Relaxed point defects in Sc3ZrC2 (R-3m)

Each is one defect in a periodic cell, named by the atoms that it adds and removes. Nearby atoms may have rearranged, and its site needn't be the most stable one. Unless it was free, the lattice is the bulk crystal's, which may come from another functional.

O in place of one C atom (C15OSc24Zr8), relaxed in r2SCAN:
48
Lattice="-6.6538 -3.8416 5.4773 0 7.6831 5.4773 -6.6538 3.8416 -5.4773" pbc="T T T"
Sc -8.226 2.934 -4.097
Sc -5.073 2.934 -4.096
Sc -6.649 5.665 -4.096
Zr -6.649 3.844 -1.537
O -13.303 0.003 0.002
C -6.649 0.003 0.002
C -9.976 5.765 0.002
Sc -8.215 -0.91 1.392
Sc -5.083 -0.911 1.392
Sc -6.649 1.801 1.378
Sc -11.549 4.865 1.392
Sc -8.418 4.866 1.378
Sc -4.879 4.866 1.378
Sc -1.747 4.866 1.393
Sc -9.984 7.578 1.392
Sc -3.314 7.579 1.393
Zr -9.973 1.925 1.523
Zr -3.323 1.925 1.523
Zr -6.648 7.684 1.523
C -11.654 0.955 2.697
C -8.315 0.958 2.74
C -4.982 0.958 2.74
C -1.643 0.954 2.697
C -9.981 3.845 2.74
C -3.315 3.844 2.74
C -8.315 6.731 2.74
C -4.982 6.731 2.74
C -6.649 9.625 2.697
C -6.649 -1.935 2.784
C -11.654 6.734 2.784
C -1.643 6.735 2.784
Zr -6.648 0.005 3.958
Zr -9.973 5.764 3.958
Zr -3.323 5.765 3.958
Sc -9.983 0.111 4.089
Sc -3.314 0.111 4.089
Sc -11.549 2.823 4.089
Sc -8.418 2.823 4.104
Sc -4.879 2.823 4.103
Sc -1.748 2.824 4.089
Sc -6.649 5.888 4.103
Sc -8.215 8.599 4.089
Sc -5.082 8.599 4.089
C -9.976 1.923 5.478
Zr -6.649 3.844 7.018
Sc -6.649 2.024 9.578
Sc -8.226 4.755 9.578
Sc -5.072 4.754 9.576
